Relaxed point defects in CoReOs2 (Cmcm)

Each is one defect in a periodic cell, named by the atoms that it adds and removes. Nearby atoms may have rearranged, and its site needn't be the most stable one. Unless it was free, the lattice is the bulk crystal's, which may come from another functional.

Cu in place of one Re atom (Co16CuOs32Re15), relaxed in r2SCAN:
64
Lattice="5.3702 0 8.5061 -5.3702 0 8.5061 -5.3702 -9.2251 0" pbc="T T T"
Re -5.37 -7.666 3.19
Co -2.695 -7.688 3.195
Os -4.059 -5.399 3.19
Os -1.316 -5.403 3.19
Co 0 -3.082 3.19
Re -2.698 -3.041 3.176
Os -1.367 -0.782 3.191
Os 1.367 -0.782 3.191
Os -6.743 -8.442 5.33
Os -3.998 -8.442 5.33
Co -5.37 -6.156 5.314
Re -2.685 -6.175 5.316
Os -4.051 -3.828 5.326
Os -1.32 -3.828 5.306
Re 0 -1.571 5.334
Co -2.685 -1.534 5.316
Co -8.065 -7.688 7.438
Co -2.675 -7.688 7.438
Re 0 -7.666 7.442
Os -6.686 -5.403 7.442
Os -4.054 -5.403 7.442
Os -1.311 -5.399 7.443
Os 1.311 -5.399 7.443
Co -5.37 -3.082 7.443
Co 0 -3.098 7.406
Os -4.003 -0.782 7.442
Os -1.358 -0.787 7.433
Os 1.358 -0.787 7.433
Os 4.003 -0.782 7.442
Re -5.37 -7.659 7.455
Re -2.672 -3.041 7.457
Re 2.672 -3.041 7.457
Os -9.369 -8.442 9.569
Os -6.74 -8.438 9.569
Os -4 -8.438 9.569
Os -1.371 -8.442 9.569
Re -8.065 -6.173 9.569
Re -2.675 -6.173 9.569
Co 0 -6.151 9.569
Co -5.37 -6.144 9.569
Os -6.682 -3.833 9.569
Os -4.058 -3.833 9.569
Os -1.301 -3.813 9.569
Os 1.301 -3.813 9.569
Re -5.37 -1.568 9.569
Co -2.726 -1.522 9.569
Cu 0 -1.534 9.569
Co 2.726 -1.522 9.569
Re -5.37 -7.659 11.684
Co -2.675 -7.688 11.701
Os -4.054 -5.403 11.696
Os -1.311 -5.399 11.696
Co 0 -3.098 11.733
Re -2.672 -3.041 11.682
Os -1.358 -0.787 11.706
Os 1.358 -0.787 11.706
Os -6.743 -8.442 13.809
Os -3.998 -8.442 13.809
Co -5.37 -6.156 13.825
Re -2.685 -6.175 13.822
Os -4.051 -3.828 13.812
Os -1.32 -3.828 13.833
Re 0 -1.571 13.805
Co -2.685 -1.534 13.822

Cu in place of one Co atom (Co15CuOs32Re16), relaxed in r2SCAN:
64
Lattice="5.3702 0 8.5061 -5.3702 0 8.5061 -5.3702 -9.2251 0" pbc="T T T"
Re -5.37 -7.673 3.218
Co -2.686 -7.684 3.192
Os -4.059 -5.398 3.212
Os -1.311 -5.397 3.189
Re -2.683 -3.052 3.19
Co 0 -3.07 3.194
Os -1.373 -0.787 3.191
Os 1.373 -0.787 3.191
Os -6.745 -8.442 5.319
Os -3.995 -8.442 5.319
Co -5.37 -6.159 5.32
Re -2.685 -6.173 5.316
Os -4.058 -3.827 5.317
Os -1.312 -3.827 5.315
Re 0 -1.562 5.317
Co -2.685 -1.541 5.316
Co -8.056 -7.684 7.441
Re -5.37 -7.666 7.441
Co -2.684 -7.684 7.441
Re 0 -7.673 7.415
Os -6.682 -5.397 7.443
Os -4.059 -5.397 7.443
Os -1.311 -5.398 7.421
Os 1.311 -5.398 7.421
Co -5.37 -3.07 7.439
Re -2.687 -3.052 7.442
Co 0 -3.073 7.443
Re 2.687 -3.052 7.442
Os -3.997 -0.787 7.442
Os -1.372 -0.787 7.441
Os 1.372 -0.787 7.441
Os 3.997 -0.787 7.442
Os -9.352 -8.46 9.569
Os -1.388 -8.46 9.569
Os -6.743 -8.435 9.569
Os -3.998 -8.435 9.569
Re -8.032 -6.171 9.569
Co -5.37 -6.152 9.569
Re -2.708 -6.171 9.569
Cu 0 -6.151 9.569
Os -6.682 -3.825 9.569
Os -4.058 -3.825 9.569
Os -1.325 -3.797 9.569
Os 1.325 -3.797 9.569
Re -5.37 -1.558 9.569
Re 0 -1.557 9.569
Co -2.685 -1.539 9.569
Co 2.685 -1.539 9.569
Re -5.37 -7.666 11.697
Co -2.684 -7.684 11.698
Os -4.059 -5.397 11.695
Os -1.311 -5.398 11.718
Re -2.687 -3.052 11.696
Co 0 -3.073 11.696
Os -1.372 -0.787 11.698
Os 1.372 -0.787 11.698
Os -6.745 -8.442 13.819
Os -3.995 -8.442 13.819
Co -5.37 -6.159 13.818
Re -2.685 -6.173 13.822
Os -4.058 -3.827 13.821
Os -1.312 -3.827 13.824
Re 0 -1.562 13.822
Co -2.685 -1.541 13.822

Cu in place of one Os atom (Co16CuOs31Re16), relaxed in r2SCAN:
64
Lattice="5.3702 0 8.5061 -5.3702 0 8.5061 -5.3702 -9.2251 0" pbc="T T T"
Re -5.366 -7.672 3.197
Co -2.679 -7.682 3.218
Os -4.056 -5.413 3.175
Os -1.313 -5.399 3.188
Re -2.685 -3.053 3.19
Co 0.001 -3.074 3.188
Os -1.377 -0.787 3.194
Os 1.361 -0.78 3.203
Os -6.733 -8.434 5.3
Os -3.997 -8.434 5.31
Co -5.369 -6.153 5.311
Re -2.683 -6.172 5.317
Os -4.058 -3.831 5.314
Os -1.31 -3.825 5.314
Re 0.001 -1.561 5.313
Co -2.684 -1.537 5.314
Co -8.049 -7.682 7.415
Re -5.375 -7.666 7.448
Co -2.687 -7.681 7.442
Re 0.004 -7.672 7.436
Os -6.683 -5.399 7.445
Os -4.056 -5.401 7.44
Os -1.315 -5.398 7.443
Co -5.37 -3.074 7.445
Co 0 -3.074 7.439
Re 2.685 -3.053 7.442
Re -2.685 -3.049 7.444
Os -4.009 -0.78 7.429
Os 1.366 -0.786 7.439
Os 3.994 -0.787 7.439
Os 1.314 -5.413 7.458
Os -1.381 -0.778 7.46
Cu -9.386 -8.453 9.569
Os -6.755 -8.43 9.569
Os -3.996 -8.432 9.569
Os -1.363 -8.444 9.569
Re -8.055 -6.195 9.569
Re -2.678 -6.171 9.569
Co -5.366 -6.149 9.569
Co -0.019 -6.123 9.569
Os -6.682 -3.827 9.569
Os -4.053 -3.824 9.569
Os -1.31 -3.824 9.569
Os 1.315 -3.826 9.569
Co -2.669 -1.569 9.569
Re 0.001 -1.562 9.569
Re -5.358 -1.547 9.569
Co 2.687 -1.545 9.569
Re -5.375 -7.666 11.69
Co -2.687 -7.681 11.696
Os -4.056 -5.401 11.699
Os -1.315 -5.398 11.696
Co 0 -3.074 11.7
Re -2.685 -3.049 11.695
Os -1.381 -0.778 11.678
Os 1.366 -0.786 11.7
Os -6.733 -8.434 13.839
Os -3.997 -8.434 13.829
Co -5.369 -6.153 13.828
Re -2.683 -6.172 13.822
Os -4.058 -3.831 13.825
Os -1.31 -3.825 13.825
Re 0.001 -1.561 13.825
Co -2.684 -1.537 13.825
